Relaxed structures: amorphous SiO2/HfO2 with an oxide layer of 75% Y and 25% Ag

Each slab has the added oxide between SiO2 below and HfO2 above. Learned potentials melted, quenched and relaxed it. DFT then relaxed only its middle, for up to 12 steps.

A slab (Ag2Hf24O106Si24Y6), relaxed in r2SCAN:
162
Lattice="10.5 0 0 0 10.5 0 0 0 29" pbc="T T F"
O 6.463 9.793 5.247
O 0.962 0.732 5.3
O 8.982 10.395 5.307
O 3.79 0.089 5.528
O 9.45 2.54 5.548
O 8.366 7.775 5.484
O 7.145 3.904 5.628
Si 7.912 9.303 5.826
Si 9.97 1.032 5.908
O 9.337 5.275 5.857
O 4.889 5.607 5.931
O 4.597 8.189 5.975
Si 5.062 9.721 6.085
Si 2.286 0.317 6.164
O 4.737 3.018 6.171
Si 8.681 3.822 6.195
Si 5.747 4.28 6.362
Si 9.066 6.73 6.539
Si 4.341 6.861 6.836
O 0.046 7.358 6.869
O 1.889 9.407 6.876
O 2.49 1.681 7.038
O 2.732 6.909 7.181
Si 3.699 2.698 7.36
Si 1.471 7.931 7.433
O 9.979 0.842 7.524
O 7.829 9.237 7.459
O 5.452 10.163 7.624
O 8.748 3.639 7.815
O 8.011 6.479 7.799
O 3.157 4.156 7.901
O 6.177 4.528 7.913
O 5.326 6.929 8.145
O 0.675 4.201 8.539
Si 6.609 5.971 8.52
Si 6.807 9.943 8.514
O 4.516 2.015 8.579
O 7.67 0.771 8.989
Si 9.316 0.815 8.99
O 1.248 8.208 9.033
Si 9.744 3.683 9.074
Si 2.136 4.11 9.228
O 9.762 2.191 9.731
O 9.865 9.985 9.712
O 6.433 9.158 9.847
O 2.508 2.661 9.985
Si 4.147 2.336 10.114
O 9.284 4.811 10.11
O 6.892 5.873 10.094
Ag 8.399 7.972 10.282
Si 0.691 9.137 10.262
O 2.126 5.167 10.474
O 4.746 3.744 10.705
O 1.676 10.19 10.919
Si 8.003 5.122 11.041
O 4.469 1.134 11.093
O 0.051 8.127 11.382
O 7.481 3.653 11.495
Y 6.065 10.246 11.651
O 0.838 3.343 12.003
Si 1.715 4.688 12.018
O 8.457 6.141 12.18
Y 1.736 1.32 12.276
Si 4.698 4.253 12.267
O 8.147 9.521 12.265
O 5.408 5.625 12.607
O 3.137 4.244 12.745
O 7.489 1.37 12.888
Si 7.126 2.986 12.924
O 0.902 5.822 12.872
Hf 9.997 7.221 13.041
O 10.16 0.788 13.147
O 5.504 3.064 13.129
Si 8.665 0.184 13.211
O 5.411 8.966 13.259
O 3.365 0.254 13.565
Ag 10.148 3.582 13.93
O 7.911 3.84 14.035
Si 4.139 9.446 14.146
Y 6.018 6.883 14.223
O 3.305 8.073 14.389
O 8.299 7.188 14.542
O 0.315 8.318 14.535
O 1.55 2.139 14.716
O 8.602 10.168 14.776
Y 0.037 0.853 15.459
Y 3.485 1.489 15.499
O 4.559 10.032 15.624
Hf 1.884 8.226 15.777
Hf 8.191 8.568 15.916
O 8.261 1.959 15.96
Y 7.192 3.956 16.043
O 6.32 8.273 15.99
O 5.726 5.646 16.074
O 5.37 2.678 16.151
O 1.707 10.154 16.182
O 1.035 6.625 16.604
O 3.814 7.752 17.228
Si 7.961 1.127 17.296
O 7.126 10.229 17.399
O 8.95 4.509 17.474
Hf 5.115 9.299 17.523
O 9.528 0.664 17.607
O 9.011 7.709 17.611
O 4.102 0.948 17.672
O 3.693 4.182 17.73
Hf 10.228 6.002 17.862
Hf 4.827 6.091 17.917
Hf 5.137 2.753 18.093
O 7.218 2.215 18.316
O 6.289 4.512 18.536
O 6.183 7.658 18.598
O 0.952 5.203 19.108
O 1.505 2.174 19.158
O 1.382 10.017 19.172
Hf 8.115 4.017 19.301
Hf 2.986 0.603 19.361
Hf 10.407 0.748 19.384
Hf 2.532 4.129 19.418
Hf 8.001 7.918 19.384
O 4.361 9.647 19.537
O 3.918 5.713 19.744
O 8.863 6.032 19.686
O 4.04 2.484 19.843
O 9.158 9.503 19.84
O 9.344 2.533 19.858
O 2.72 0.705 21.48
O 7.973 0.711 21.466
O 2.721 4.194 21.487
O 7.973 4.207 21.466
O 2.723 7.693 21.479
O 7.975 7.705 21.463
O 5.244 0.707 21.663
O 10.498 0.707 21.675
O 5.245 4.205 21.669
O 10.498 4.205 21.678
O 0.001 7.707 21.67
O 5.247 7.703 21.66
Hf 4.126 2.455 21.965
Hf 9.382 2.457 21.958
Hf 4.128 5.953 21.965
Hf 9.384 5.957 21.954
Hf 4.13 9.453 21.957
Hf 9.385 9.457 21.955
Hf 6.714 0.707 23.049
Hf 6.716 7.706 23.046
Hf 1.466 0.703 23.067
Hf 1.464 4.202 23.071
Hf 6.717 4.207 23.051
Hf 1.465 7.702 23.064
O 2.757 2.447 23.444
O 8.004 2.461 23.423
O 2.756 5.951 23.439
O 8.005 5.961 23.418
O 2.757 9.448 23.428
O 8.004 9.457 23.416
O 0.313 2.454 23.495
O 5.565 2.457 23.485
O 0.313 5.957 23.491
O 5.566 5.96 23.485
O 0.314 9.454 23.492
O 5.565 9.457 23.478

A slab (Ag2Hf24O106Si24Y6), relaxed in r2SCAN:
162
Lattice="10.5 0 0 0 10.5 0 0 0 29" pbc="T T F"
O 3.967 4.629 5.094
O 3.258 1.998 5.329
O 1.226 3.705 5.385
O 4.621 7.228 5.427
Si 2.859 3.557 5.689
O 6.643 5.344 5.757
Si 5.016 5.669 5.841
O 9.304 4.615 6.137
O 6.356 9.007 6.091
O 3.869 9.921 6.146
O 9.648 1.973 6.157
O 8.404 7.239 6.195
O 8.76 9.915 6.318
Si 10.417 3.417 6.368
Si 4.815 8.59 6.361
Si 8.084 5.656 6.522
Si 3.644 0.997 6.576
Si 7.81 8.662 6.723
Si 8.967 0.831 7.106
O 5.014 1.647 7.165
O 2.965 3.715 7.3
O 4.716 5.544 7.419
O 2.458 1.23 7.718
O 7.546 1.38 7.664
O 0.539 3.223 7.886
O 4.599 8.04 7.89
O 2.336 6.853 8.074
O 8.011 5.58 8.15
Si 6.07 1.26 8.312
Si 2.073 2.758 8.253
Si 3.93 6.607 8.316
O 9.85 0.458 8.401
O 7.625 8.585 8.356
O 5.637 10.237 8.68
O 10.43 6.488 8.874
O 0.984 8.976 8.966
Si 1.226 7.351 9.157
Si 9.104 5.688 9.398
Si 6.663 9.249 9.457
Si 0.215 10.246 9.589
O 5.915 2.144 9.702
O 2.358 3.11 9.77
O 4.148 6.299 9.882
Ag 7.863 3.101 10.07
O 9.485 4.315 10.07
O 1.27 0.784 10.261
O 6.09 8.051 10.368
O 8.378 6.675 10.487
O 7.537 10.195 10.456
O 1.744 6.917 10.653
Si 2.22 1.938 10.865
O 9.923 9.682 10.912
O 3.729 1.427 11.088
Si 5.221 2.046 11.241
Si 3.29 6.771 11.189
Si 7.123 7.205 11.295
Si 8.511 9.752 11.698
O 5.31 3.568 11.828
O 3.556 8.148 11.928
O 6.334 6.046 12.078
O 5.956 1.006 12.162
O 1.648 2.562 12.198
O 3.665 5.575 12.288
O 7.77 8.366 12.304
Si 5.181 4.999 12.59
O 8.466 0.182 13.021
Y 2.226 8.769 13.47
O 0.103 8.963 13.728
Si 1.561 2.761 13.79
Y 6.3 10.381 13.82
O 0.282 3.771 13.941
O 5.344 5.022 14.2
O 4.262 9.492 14.312
O 1.331 1.284 14.439
O 1.794 6.831 14.442
O 2.854 3.417 14.489
Y 9.953 0.282 14.722
O 5.968 1.677 14.907
Y 3.24 5.45 15.136
Y 10.23 7.305 15.103
O 8.977 5.356 15.19
Si 9.943 4.053 15.301
Ag 3.707 1.417 15.431
O 9.04 2.714 15.493
Y 6.753 6.104 15.718
O 4.646 7.218 15.669
O 8.067 7.917 15.695
Si 4.071 8.752 15.76
O 2.471 8.932 16.087
O 8.062 0.266 16.174
Hf 7.229 2.224 16.191
O 10.395 9.278 16.345
O 0.61 4.3 16.441
O 6.31 4.108 16.761
O 4.985 9.589 16.792
Hf 8.519 9.128 17.236
O 3.334 4.789 17.594
O 10.481 7.074 17.654
O 6.29 1.842 17.909
O 0.127 1.991 17.861
O 3.269 2.202 17.895
O 6.621 7.035 17.871
Hf 1.307 8.668 17.852
Hf 1.518 3.401 17.991
Hf 4.94 3.495 18.137
O 3.307 7.686 18.179
Hf 5.287 8.556 18.478
O 7.111 9.615 18.663
O 9.907 9.605 18.747
O 1.846 10.248 18.972
O 8.606 4.932 19.128
O 1.354 4.893 19.326
Hf 10.379 0.891 19.444
Hf 3.198 6.138 19.399
Hf 10.175 6.181 19.445
O 5.169 4.903 19.469
Hf 6.998 5.978 19.549
Hf 6.653 0.832 19.567
Hf 3.275 0.967 19.559
O 4.823 10.163 19.621
O 8.503 1.636 19.907
O 1.467 7.401 19.919
O 1.576 2.164 20.006
O 4.993 2.232 19.985
O 8.51 7.331 20.033
O 5.018 7.315 20.059
O 3.265 0.936 21.643
O 6.762 0.938 21.641
O 10.26 0.936 21.638
O 3.264 6.187 21.641
O 6.758 6.187 21.643
O 10.263 6.186 21.639
O 3.266 3.463 21.834
O 6.759 3.464 21.835
O 10.264 3.462 21.834
O 3.265 8.713 21.834
O 6.761 8.715 21.833
O 10.262 8.713 21.833
Hf 1.515 2.348 22.121
Hf 5.012 2.346 22.125
Hf 8.511 2.348 22.123
Hf 1.513 7.599 22.12
Hf 5.013 7.596 22.124
Hf 8.512 7.599 22.122
Hf 3.264 4.933 23.225
Hf 6.762 4.932 23.227
Hf 10.264 4.933 23.222
Hf 3.265 10.183 23.225
Hf 6.763 10.184 23.225
Hf 10.264 10.186 23.223
O 1.509 0.979 23.595
O 5.016 0.977 23.601
O 8.515 0.978 23.598
O 1.516 3.785 23.648
O 8.512 3.784 23.649
O 1.51 6.227 23.592
O 5.013 6.226 23.599
O 8.514 6.224 23.593
O 1.515 9.037 23.646
O 8.512 9.035 23.649
O 5.011 3.783 23.656
O 5.014 9.034 23.652

A slab (Ag2Hf24O106Si24Y6), relaxed in r2SCAN:
162
Lattice="10.5 0 0 0 10.5 0 0 0 29" pbc="T T F"
O 2.502 4.258 5.051
O 5.231 5.897 5.273
O 10.445 3.09 5.469
Si 3.899 4.96 5.7
O 7.493 2.953 5.894
O 7.966 6.501 5.929
O 4.702 3.563 6.028
Si 1.437 3.488 6.064
Si 9.06 3.06 6.409
Si 6.396 6.218 6.417
O 0.376 6.528 6.442
O 2.119 2.193 6.728
O 3.147 6.063 6.673
Si 6.14 3.351 6.777
Si 9.309 6.097 6.812
O 9.16 4.525 7.054
O 5.918 7.503 7.272
O 9.197 1.808 7.443
O 1.319 4.409 7.424
O 6.425 4.864 7.354
Si 1.668 5.991 7.363
O 5.834 2.175 7.847
O 5.696 10.062 8.011
O 3.481 0.656 8.092
Si 2.323 1.757 8.28
O 9.209 6.753 8.261
Si 6.169 8.598 8.432
Si 5.029 0.92 8.511
O 7.749 8.847 8.623
O 0.892 1.212 8.802
O 1.892 6.64 8.843
Si 9.854 1.72 8.925
O 2.936 2.728 9.442
Si 8.784 7.825 9.382
O 10.082 3.178 9.708
Ag 6.071 5.647 9.656
O 8.961 0.782 9.834
O 5.373 8.124 9.754
O 10.261 8.142 9.985
O 5.115 1.327 10.079
Si 0.98 7 10.19
O 0.275 5.593 10.623
O 7.874 7.253 10.645
Si 3.764 2.027 10.662
Si 10.299 4.108 11.03
O 4.266 5.655 11.111
O 2.022 7.612 11.197
O 3.029 0.795 11.402
Y 4.078 7.765 11.463
O 8.821 4.186 11.693
O 3.996 3.095 11.796
Y 8.807 0.626 11.908
O 6.257 4.24 11.977
Si 7.324 7.914 12.048
Si 4.662 4.512 12.142
O 7.195 9.527 12.052
O 0.832 3.539 12.194
O 0.235 1.043 12.479
Si 7.64 3.86 12.751
O 6.003 7.283 12.769
Si 3.232 0.554 12.994
O 2.878 9.45 13.034
O 7.745 2.264 13.151
O 8.43 7.444 13.175
Si 0.807 2.288 13.268
O 0.512 7.983 13.496
O 4.103 4.761 13.644
O 4.676 0.797 13.67
O 2.305 1.665 13.792
O 3.02 7.152 13.993
Si 1.984 8.451 14.005
O 9.113 9.85 13.989
O 7.72 4.809 14.058
Si 9.532 8.304 14.085
Y 6.678 10.461 14.186
O 0.112 2.627 14.704
Si 3.664 5.843 14.778
Hf 6.968 6.752 14.859
O 6.791 8.722 15.407
O 1.756 9.246 15.359
O 5.043 6.226 15.548
O 9.192 7.527 15.471
Y 4.183 2.206 15.666
Y 8.239 3.15 15.727
O 5.973 3.449 15.73
O 7.658 0.935 15.817
O 2.554 5.165 15.75
Y 0.767 0.638 16.117
O 9.832 4.83 16.133
O 4.318 0.245 16.51
O 2.213 2.298 16.484
O 7.399 5.74 16.532
Hf 1.042 3.918 16.59
Ag 2.342 7.405 16.817
Hf 7.89 9.876 17.107
Hf 9.264 6.404 17.228
O 9.84 9.863 17.275
O 10.317 2.36 17.412
Hf 5.913 4.552 17.431
O 4.358 3.316 17.847
Si 3.608 10.116 17.813
O 7.434 3.368 17.944
O 7.87 7.98 17.851
O 1.958 10.25 17.869
O 3.974 8.526 17.999
O 0.436 7.363 18.084
O 0.825 4.571 18.482
O 7.38 0.445 18.669
O 5.738 6.087 18.916
O 4.11 0.476 19.109
Hf 0.395 9.387 19.067
O 8.952 5.908 19.172
Hf 0.406 2.511 19.374
O 10.351 0.662 19.587
Hf 7.593 2.164 19.55
Hf 4.057 2.337 19.562
Hf 4.194 7.294 19.578
O 2.794 5.857 19.661
Hf 0.927 6.299 19.742
Hf 7.549 7.271 19.663
O 2.265 2.947 20.101
O 5.866 3.013 20.136
O 9.238 3.194 20.14
O 1.998 8.33 20.053
O 9.326 8.456 20.124
O 5.839 8.353 20.192
O 0.559 1.925 21.763
O 4.056 1.925 21.764
O 7.558 1.927 21.762
O 0.56 7.175 21.765
O 4.057 7.175 21.766
O 7.561 7.176 21.765
O 0.564 4.452 21.96
O 4.063 4.451 21.959
O 7.563 4.454 21.957
O 0.562 9.701 21.959
O 4.062 9.701 21.959
O 7.562 9.702 21.957
Hf 2.312 3.337 22.249
Hf 5.813 3.338 22.247
Hf 9.313 3.339 22.247
Hf 5.812 8.589 22.248
Hf 9.312 8.588 22.25
Hf 2.312 8.587 22.251
Hf 0.563 0.674 23.347
Hf 4.063 0.674 23.348
Hf 7.563 0.674 23.346
Hf 0.565 5.923 23.35
Hf 4.064 5.922 23.35
Hf 7.564 5.923 23.349
O 2.309 1.967 23.722
O 5.81 1.968 23.718
O 9.31 1.968 23.719
O 2.309 7.216 23.725
O 5.81 7.217 23.721
O 9.312 7.218 23.723
O 2.315 4.775 23.774
O 5.815 4.776 23.773
O 9.314 4.777 23.773
O 2.313 10.025 23.773
O 5.814 10.027 23.772
O 9.312 10.026 23.773

A slab (Ag2Hf24O106Si24Y6), relaxed in r2SCAN:
162
Lattice="10.5 0 0 0 10.5 0 0 0 29" pbc="T T F"
O 4.016 4.548 5.32
O 1.372 5.433 5.439
O 9.2 5.596 5.392
O 5.059 8.904 5.401
O 6.581 5.103 5.526
O 3.246 7.139 5.5
O 7.426 7.683 5.565
O 7.062 10.428 5.638
O 5.934 2.507 5.684
O 8.515 2.015 5.787
O 2.529 9.743 5.778
Si 2.9 5.617 5.907
O 0.161 3.307 5.96
Si 5.436 4.038 5.992
Si 7.759 6.128 5.974
O 0.315 0.647 6.09
Si 0.003 4.905 6.113
Si 3.629 8.592 6.072
Si 6.535 8.962 6.067
Si 7.073 1.446 6.218
Si 9.963 1.967 6.49
Si 1.467 10.311 6.863
O 2.956 5.472 7.533
O 5.168 4.098 7.607
O 7.894 6.068 7.585
O 0.84 8.974 7.582
O 10.377 5.223 7.712
O 3.792 8.636 7.707
O 6.391 8.9 7.706
O 7.075 1.338 7.836
O 2.117 0.875 7.937
O 9.82 1.981 8.11
O 5.305 6.587 8.066
Si 4.356 5.309 8.331
O 4.625 1.343 8.416
Si 5.158 8.145 8.449
Si 9.157 5.873 8.565
Si 3.172 1.524 8.953
O 9.711 7.3 9.018
Si 0.161 8.655 9.034
O 2.549 3.025 9.191
Si 6.507 1.645 9.321
O 9.704 9.947 9.273
Si 9.562 1.065 9.46
Y 1.621 4.735 9.615
O 6.401 3.253 9.729
O 8.656 4.897 9.78
O 3.936 5.193 9.918
O 8.13 1.466 10.032
O 1.317 8.254 10.05
O 5.138 8.554 10.006
O 2.851 0.702 10.379
O 5.837 0.654 10.413
O 0.313 1.481 10.42
Si 7.281 4.321 10.569
O 6.293 5.638 10.788
Si 5.716 9.72 11.062
Si 1.611 1.165 11.327
Si 4.767 5.661 11.39
Y 2.74 8.779 11.548
O 1.079 4.862 11.697
O 7.123 9.313 11.697
O 3.724 6.788 11.838
O 7.638 3.693 12.01
O 2.003 2.511 12.154
O 4.579 9.723 12.188
O 1.5 10.477 12.386
O 9.945 2.739 12.497
Si 0.832 3.533 12.633
O 9.465 9.662 12.555
O 4.898 4.8 12.773
Si 7.945 9.977 12.94
Si 8.412 2.661 13.011
O 7.764 1.145 13.062
O 1.751 8.102 13.397
Y 2.171 6.059 13.713
Hf 0.349 9.532 13.879
Ag 5.096 10.492 14.006
O 1.056 4.051 14.133
Si 5.351 5.256 14.345
O 7.474 9.237 14.3
O 8.408 3.235 14.528
O 6.63 6.223 14.534
Ag 3.556 2.57 14.857
O 3.99 5.961 14.94
O 10.321 0.594 15.025
O 9.884 8.136 14.958
O 5.456 3.813 15.086
O 2.567 0.696 15.568
Hf 7.737 7.646 15.576
O 1.326 6.088 15.793
O 5.556 0.674 15.885
Y 10.049 4.182 15.86
Y 6.832 2.434 15.986
O 9.065 6.072 16.339
Hf 0.802 0.783 16.67
Hf 0.077 7.446 16.744
O 6.31 8.101 16.813
Hf 3.956 10.451 16.811
O 1.084 9.304 17.049
O 1.07 2.825 17.055
Y 3.214 6.249 17.06
O 3.663 8.53 17.22
O 8.618 3.065 17.266
O 8.91 8.498 17.414
O 5.609 2.636 17.866
O 3.256 4.344 18.188
O 1.54 7.062 18.232
O 9.93 0.711 18.304
O 2.513 0.777 18.262
O 5.222 6.11 18.426
O 5.162 10.281 18.49
Hf 5.539 8.159 18.627
Hf 2.102 2.784 18.801
Hf 2.008 8.871 18.923
Hf 8.95 2.364 19.044
Hf 5.189 4.26 19.085
Hf 8.912 9.521 19.101
O 7.65 0.735 19.316
Hf 5.763 1.322 19.489
O 0.286 3.017 19.669
O 7.057 3.186 19.749
O 3.75 8.293 19.739
O 7.226 8.455 19.67
O 0.164 8.741 19.725
O 3.991 2.663 19.811
O 2.005 4.536 21.354
O 5.507 4.537 21.354
O 9.005 4.536 21.353
O 2.004 9.788 21.366
O 5.507 9.787 21.364
O 9.004 9.787 21.369
O 2.006 2.007 21.553
O 5.503 2.008 21.554
O 9.004 2.009 21.555
O 2.005 7.262 21.558
O 5.504 7.261 21.557
O 9.005 7.261 21.559
Hf 0.255 3.122 21.835
Hf 3.754 3.121 21.837
Hf 7.253 3.123 21.836
Hf 3.756 8.374 21.848
Hf 7.255 8.375 21.849
Hf 0.255 8.375 21.851
Hf 2.005 0.538 22.948
Hf 5.504 0.536 22.947
Hf 9.003 0.54 22.949
Hf 2.004 5.783 22.94
Hf 5.504 5.784 22.94
Hf 9.004 5.782 22.94
O 0.254 4.487 23.31
O 3.756 4.487 23.311
O 7.257 4.489 23.31
O 0.256 9.742 23.325
O 3.759 9.74 23.322
O 7.253 9.741 23.325
O 0.255 1.684 23.365
O 3.753 1.682 23.368
O 7.252 1.684 23.366
O 0.255 6.928 23.369
O 3.753 6.928 23.37
O 7.252 6.928 23.369

A slab (Ag2Hf24O106Si24Y6), relaxed in r2SCAN:
162
Lattice="10.5 0 0 0 10.5 0 0 0 29" pbc="T T F"
O 4.233 2.712 5.246
O 6.726 3.791 5.176
O 1.91 1.123 5.635
O 9.252 4.657 5.672
O 4.84 5.424 5.84
Si 5.255 3.833 5.861
O 0.233 6.815 5.989
O 0.331 9.541 6.011
Si 3.357 1.663 6.162
Si 7.985 3.82 6.204
O 4.16 0.255 6.39
O 8.288 2.269 6.522
O 8.543 8.26 6.464
Si 10.364 5.351 6.627
Si 10.164 8.204 6.624
Si 1.011 0.326 6.737
O 1.026 4.237 6.77
O 6.202 9.382 6.864
O 4.175 7.852 6.996
Si 4.406 6.244 7.205
Si 4.647 9.438 7.243
O 10.489 1.35 7.442
O 2.946 2.609 7.443
O 5.408 3.419 7.457
Si 7.622 9.087 7.517
O 7.623 4.59 7.594
O 3.037 5.492 7.596
Si 8.918 1.454 7.76
Si 2.288 4.052 7.771
O 8.337 10.475 7.854
O 1.908 10.267 7.961
O 9.9 5.67 8.159
O 10.433 8.205 8.238
Si 6.268 4.406 8.447
O 5.475 5.844 8.414
O 4.267 9.809 8.784
O 7.386 8.302 8.902
O 8.599 2.178 9.158
Si 10.288 6.881 9.165
O 1.741 3.922 9.286
Si 2.835 10.411 9.31
O 6.026 1.494 9.647
O 3.349 1.374 9.808
O 6.713 3.92 9.909
O 1.075 6.359 10.022
Si 7.298 2.385 10.073
O 9.144 7.085 10.296
Si 7.791 7.969 10.415
Si 1.434 4.853 10.57
Si 4.727 1.456 10.651
O 2.23 9.773 10.672
O 6.53 7.342 11.14
O 8.143 9.313 11.32
O 2.789 4.877 11.445
O 4.636 2.847 11.515
O 0.238 4.215 11.473
O 7.665 2.165 11.593
O 5.046 0.325 11.751
Ag 7.245 5.234 11.931
O 0.057 10.284 11.923
Si 1.677 10.262 12.178
Si 3.925 4.123 12.3
Y 5.589 8.737 12.541
Si 9.201 9.656 12.521
O 2.302 1.143 12.745
O 5.077 5.178 12.662
Si 10.125 4.304 12.998
Si 8.044 1.956 13.134
O 9.1 5.515 13.089
O 1.963 9.126 13.293
O 8.447 0.39 13.375
O 9.346 2.877 13.403
O 3.926 7.565 13.482
Y 4.593 1.502 13.742
O 3.468 3.457 13.69
O 9.324 8.57 13.674
O 6.781 2.243 14.094
O 0.783 4.293 14.102
O 6.497 7.589 14.154
O 4.421 9.908 14.16
Si 3.212 8.815 14.3
Hf 5.158 6.124 14.46
Y 1.627 2.269 14.629
Y 8.386 6.644 14.823
O 6.691 5.108 15.132
Ag 2.088 5.547 15.149
O 0.65 0.596 15.214
Y 9.451 10.085 15.492
O 3.514 1.717 15.748
O 2.85 8.578 15.838
O 3.891 6.19 15.974
Y 7.4 3.325 16.06
O 9.105 4.845 16.165
O 8.532 1.381 16.436
O 8.906 8.119 16.378
Hf 3.853 7.682 17.404
O 5.796 2.668 17.489
Hf 4.042 1.564 17.622
O 5.763 7.182 17.566
O 0.271 2.998 17.835
O 4.941 10.187 17.806
O 0.321 6.588 17.854
Hf 9.72 4.835 17.988
O 10.117 10.055 18.005
Hf 9.271 1.51 18.25
Hf 9.287 8.037 18.269
O 8.233 3.428 18.435
O 3.264 3.261 18.53
O 3.223 6.2 18.612
O 2.366 0.961 18.719
O 8.371 6.2 18.776
O 2.384 8.568 18.751
O 7.624 8.655 19.129
O 7.636 1.071 19.274
Hf 6.463 6.727 19.313
Hf 1.601 2.903 19.369
Hf 6.456 2.959 19.366
Hf 1.583 6.687 19.424
Hf 1.199 10.025 19.373
Hf 6.166 10.057 19.358
O 0.566 4.788 19.791
O 5.787 4.83 19.82
O 0.124 1.351 19.931
O 5.19 1.396 19.903
O 0.104 8.259 19.939
O 5.233 8.3 19.971
O 6.611 3.079 21.549
O 1.357 10.068 21.548
O 6.606 10.073 21.546
O 1.361 3.077 21.55
O 1.358 6.567 21.552
O 6.609 6.569 21.552
O 9.332 3.071 21.744
O 9.331 6.57 21.747
O 4.078 10.066 21.744
O 9.33 10.071 21.738
O 4.083 3.07 21.75
O 4.081 6.567 21.751
Hf 5.192 1.317 22.032
Hf 10.444 1.321 22.03
Hf 5.197 4.819 22.038
Hf 10.447 4.82 22.034
Hf 5.192 8.317 22.034
Hf 10.443 8.32 22.031
Hf 2.608 3.067 23.137
Hf 7.859 3.069 23.134
Hf 2.607 6.565 23.139
Hf 7.859 6.57 23.137
Hf 2.606 10.063 23.135
Hf 7.858 10.069 23.13
O 1.31 1.321 23.504
O 6.561 1.323 23.503
O 1.314 4.82 23.512
O 6.564 4.823 23.513
O 1.31 8.317 23.507
O 6.562 8.324 23.505
O 3.751 1.312 23.557
O 9.003 1.317 23.555
O 3.756 4.815 23.564
O 9.006 4.818 23.557
O 3.751 8.317 23.562
O 9.003 8.323 23.556

A slab (Ag2Hf24O106Si24Y6), relaxed in r2SCAN:
162
Lattice="10.5 0 0 0 10.5 0 0 0 30" pbc="T T F"
O 2.177 1.953 5.384
O 4.917 3.121 5.646
O 10.025 1.533 5.802
O 7.594 2.522 5.898
O 1.139 9.95 5.904
O 7.888 10.375 6.031
Si 1.027 1.058 6.162
Si 3.613 2.255 6.157
O 4.228 0.771 6.331
Si 8.544 1.323 6.447
O 7.317 7.693 6.428
Si 6.32 3.353 6.483
O 6.665 4.953 6.49
O 0.892 7.412 6.642
O 9.104 5.886 6.763
O 3.289 8.769 6.782
O 0.946 4.78 6.985
Si 1.653 8.799 6.951
Si 7.343 9.203 7.031
Si 7.544 6.204 7.07
Si 0.102 6.146 7.292
Si 4.272 9.977 7.3
O 5.803 9.532 7.423
O 3.107 3.1 7.457
O 1.308 1.248 7.768
O 6.145 2.661 7.961
Si 2.081 4.221 7.992
O 8.712 1.345 8.091
O 3.034 5.487 8.348
O 8.376 9.32 8.311
O 1.35 9.315 8.493
O 7.179 6.339 8.649
O 3.615 0.023 8.685
Si 2.012 0.276 8.879
O 10.498 6.438 8.872
O 1.157 3.542 9.138
Si 8.544 0.18 9.215
O 5.071 4.462 9.508
Si 5.965 3.129 9.552
Si 3.796 5.377 9.783
O 9.847 0.505 10.131
Si 7.173 6.844 10.207
O 7.342 0.272 10.294
O 5.1 1.977 10.307
O 1.875 0.69 10.413
O 3.901 6.805 10.419
O 6.621 8.361 10.396
Si 10.24 6.598 10.451
O 7.234 3.47 10.564
Si 1.213 3.909 10.678
O 8.676 6.738 10.76
O 2.745 4.5 10.856
O 0.279 5.15 11.141
O 0.624 7.718 11.101
Si 0.483 1.003 11.162
O 6.273 6.036 11.255
Si 6.727 9.663 11.31
O 0.723 2.619 11.553
Si 5.201 1.449 11.83
O 5.278 10.283 11.845
Y 2.352 6.782 11.914
Si 7.403 3.381 12.253
O 0.246 0.148 12.485
O 6.59 1.962 12.523
O 3.971 1.956 12.725
O 7.532 9.446 12.701
Si 5.701 5.913 12.764
O 8.861 3.477 12.854
O 4.149 5.406 12.999
O 6.423 4.451 13.122
O 2.658 8.427 13.232
O 5.794 7.281 13.615
O 1.312 5.988 13.771
Hf 4.098 3.559 13.911
Y 0.259 3.946 14.012
Si 10.473 0.3 14.062
Y 4.491 9.038 14.054
Si 7.661 9.854 14.279
O 8.88 0.414 14.404
O 0.624 1.682 14.521
O 2.451 3.4 14.845
Hf 1.583 7.619 14.824
O 0.542 9.468 14.848
O 6.272 10.484 14.877
O 5.264 2.899 15.308
O 8.082 8.631 15.253
O 3.378 7.902 15.669
O 3.759 0.049 15.813
O 10.185 4.368 16.006
O 0.207 7.075 16.196
Hf 5.402 1.278 16.343
Y 1.993 1.48 16.255
Ag 6.512 7.537 16.299
Ag 9.189 2.435 16.636
Y 9.661 8.989 16.728
O 0.044 0.654 17.039
Hf 3.577 8.914 17.426
O 6.973 1.922 17.539
O 3.768 2.273 17.584
Hf 10.367 5.573 17.567
O 5.103 7.655 17.895
O 1.994 7.866 17.99
O 2.325 0.036 18.113
O 1.76 4.821 18.071
O 5.258 10.496 18.107
O 8.629 4.627 18.202
O 9.105 7.316 18.152
O 5.305 4.534 18.453
Hf 3.386 3.981 18.747
O 8.703 9.94 18.681
Hf 7.066 3.663 18.755
Y 0.121 0.634 19.18
Hf 7.078 0.522 19.291
Hf 3.715 0.819 19.308
O 8.614 2.05 19.572
O 2.099 2.283 19.555
O 5.462 2.066 19.683
O 3.715 9.114 19.792
Hf 5.338 7.648 19.867
Hf 1.739 7.739 19.917
Hf 8.744 8.055 19.899
O 0.224 6.361 20.117
O 0.199 9.055 20.061
O 6.825 9.088 20.054
O 3.581 6.364 20.172
O 7.103 6.488 20.203
O 3.626 3.826 20.937
O 7.114 3.799 20.931
O 0.103 3.8 21.096
O 7.093 1.172 21.335
O 3.639 1.271 21.346
O 0.127 1.337 21.353
Hf 8.919 2.759 21.52
Hf 1.804 2.811 21.554
Hf 5.365 2.78 21.588
O 1.853 7.223 21.928
O 5.355 7.222 21.923
O 8.867 7.219 21.927
Hf 0.125 5.685 22.127
Hf 3.625 5.689 22.125
Hf 7.13 5.686 22.125
O 1.874 4.7 22.624
O 5.375 4.702 22.622
O 8.873 4.696 22.632
O 1.858 9.793 22.605
O 5.363 9.795 22.593
O 8.858 9.789 22.608
Hf 3.605 0.394 23.142
Hf 0.104 0.392 23.152
Hf 7.106 0.394 23.154
O 1.864 1.73 23.307
O 5.362 1.73 23.309
O 8.865 1.726 23.325
Hf 1.861 8.125 23.734
Hf 5.362 8.13 23.728
Hf 8.864 8.122 23.735
O 0.115 6.871 23.872
O 3.614 6.875 23.866
O 7.115 6.877 23.863
O 3.617 9.316 24.445
O 0.11 9.312 24.453
O 7.104 9.315 24.454
